Relaxed point defects in ZnBe3Te4 (Pmn21)

Each is one defect in a periodic cell, named by the atoms that it adds and removes. Nearby atoms may have rearranged, and its site needn't be the most stable one. Unless it was free, the lattice is the bulk crystal's, which may come from another functional.

One interstitial H atom (Be18HTe24Zn6, charge +1), loosely relaxed in HSE06:
49
Lattice="0 7.0364 -6.7113 8.1371 0 -6.7113 -8.1371 -7.0364 -6.7113" pbc="T T T"
Te -0.029 -1.121 -17.463
Be -0.03 1.252 -16.796
Te -0.035 -5.682 -14.31
Te -2.231 -2.419 -14.339
Te -0.036 1.432 -14.336
Te 5.976 4.656 -14.293
Zn -0.022 -1.129 -14.121
Te -4.108 1.144 -14.105
Te 4.039 1.151 -14.088
Be -2.076 -4.671 -13.41
Be -4.118 -1.184 -13.408
Be -2.11 2.378 -13.388
Be 2.025 2.383 -13.39
H -0.073 -1.084 -12.111
Te -1.978 -4.634 -10.954
Te 1.902 -4.632 -10.956
Te -4.093 -1.313 -10.954
Te 6.172 2.394 -10.953
Te 4.034 5.71 -10.962
Te 4.053 -1.313 -10.935
Te -1.974 2.407 -10.935
Te 1.902 2.407 -10.935
Te -0.028 -1.129 -10.423
Be -6.114 -2.373 -10.094
Be 6.065 4.662 -10.101
Zn -4.116 -5.895 -10.044
Be -2.138 -2.414 -9.998
Be 2.099 -2.411 -10.009
Zn -4.103 1.16 -10.015
Zn 4.045 1.171 -10.014
Be -0.027 1.321 -9.997
Be 2.01 4.682 -10.049
Te -5.949 -2.416 -7.623
Te -2.168 -2.386 -7.55
Te 2.119 -2.382 -7.561
Te -0.03 1.362 -7.565
Te 2.109 4.658 -7.586
Te 4.035 1.148 -7.379
Be -6.14 -4.671 -6.703
Be -4.092 -1.173 -6.671
Be 4.049 -1.19 -6.695
Be -2.082 2.396 -6.689
Be 2.016 2.394 -6.69
Zn -0.026 5.917 -6.7
Zn -0.019 -1.114 -6.638
Te 1.895 2.398 -4.238
Te -0.025 -1.128 -4.015
Be -2.042 -2.355 -3.329
Be -0.026 1.228 -3.342

One interstitial H atom (Be18HTe24Zn6, atomic moments summing to 0.6 μB), loosely relaxed in HSE06:
49
Lattice="0 7.0364 -6.7113 8.1371 0 -6.7113 -8.1371 -7.0364 -6.7113" pbc="T T T"
Te -0.022 -1.113 -17.48
Be -0.026 1.264 -16.81
Te -2.235 -2.429 -14.392
Te -0.034 1.43 -14.371
Te -0.032 -5.674 -14.314
Te 5.974 4.657 -14.301
Te -4.099 1.136 -14.116
Te 4.034 1.136 -14.099
Zn -0.044 -1.134 -13.863
Be -2.085 -4.649 -13.432
Be -4.096 -1.2 -13.43
Be -2.092 2.367 -13.391
Be 2.012 2.362 -13.393
H -0.047 -1.147 -12.21
Te -1.966 -4.605 -10.973
Te 1.9 -4.609 -10.973
Te -4.073 -1.316 -10.971
Te 6.169 2.399 -10.956
Te 4.035 5.719 -10.957
Te 4.033 -1.317 -10.923
Te -1.959 2.396 -10.929
Te 1.882 2.394 -10.932
Te -0.025 -1.126 -10.29
Zn -4.093 -5.873 -10.051
Be -6.099 -2.36 -10.107
Be 2.001 4.676 -10.06
Be 6.071 4.669 -10.111
Be -2.093 -2.38 -9.98
Be 2.052 -2.385 -9.979
Zn -4.114 1.161 -10.036
Zn 4.035 1.171 -10.021
Be -0.029 1.271 -9.965
Te -5.964 -2.407 -7.666
Te 2.109 4.666 -7.595
Te -2.201 -2.398 -7.524
Te 2.155 -2.405 -7.528
Te -0.031 1.387 -7.526
Te 4.03 1.144 -7.387
Be -6.124 -4.644 -6.727
Be -4.121 -1.196 -6.668
Be 4.055 -1.193 -6.683
Zn -0.022 -1.134 -6.7
Be -2.094 2.399 -6.686
Be 2.016 2.407 -6.686
Zn -0.025 5.923 -6.696
Te 1.896 2.405 -4.241
Te -0.028 -1.125 -4.041
Be -2.048 -2.357 -3.344
Be -0.026 1.227 -3.347

One interstitial H atom (Be18HTe24Zn6, charge -1), relaxed in HSE06:
49
Lattice="0 7.0364 -6.7113 8.1371 0 -6.7113 -8.1371 -7.0364 -6.7113" pbc="T T T"
Te -0.024 -1.207 -17.516
Be 0 1.109 -16.865
Te 0.002 -5.674 -14.359
Te 0 1.335 -14.374
Te 6 4.668 -14.372
Te -2.168 -2.382 -14.35
Te 4.065 1.169 -14.176
Te -4.07 1.155 -14.148
Be -2.05 -4.647 -13.467
Zn 0.01 -1.148 -13.52
Be -4.112 -1.181 -13.398
Be -2.031 2.39 -13.433
Be 2.028 2.385 -13.441
Te -1.915 -4.704 -11.018
Te 1.892 -4.699 -11.019
Te -4.075 -1.358 -10.997
Te 4.102 -1.361 -11.016
Te -1.939 2.429 -10.981
Te 1.941 2.412 -10.98
Te 6.201 2.395 -11.005
Te 4.08 5.714 -11.005
Te 0.002 -0.977 -10.906
Zn -4.076 -5.876 -10.079
Be -6.083 -2.343 -10.141
Zn -4.085 1.093 -10.13
Zn 4.081 1.072 -10.132
Be 0 1.296 -10.074
Be 6.1 4.646 -10.102
Be 2.057 4.683 -10.107
Be -1.193 -2.737 -9.787
Be 1.17 -2.747 -9.785
H -0.013 -3.397 -9.242
Te -5.96 -2.367 -7.662
Te -2.106 -2.378 -7.584
Te 2.12 -2.376 -7.587
Te -0.001 1.35 -7.626
Te 2.142 4.659 -7.648
Te 4.065 1.15 -7.463
Be -6.101 -4.625 -6.757
Be 4.075 -1.187 -6.767
Be -2.056 2.402 -6.757
Be 2.039 2.391 -6.752
Be -4.035 -1.158 -6.715
Zn 0.005 -1.122 -6.652
Zn -0.001 5.913 -6.731
Te 1.93 2.405 -4.291
Te 0.041 -1.107 -4.038
Be -2.015 -2.308 -3.439
Be 0.013 1.242 -3.388
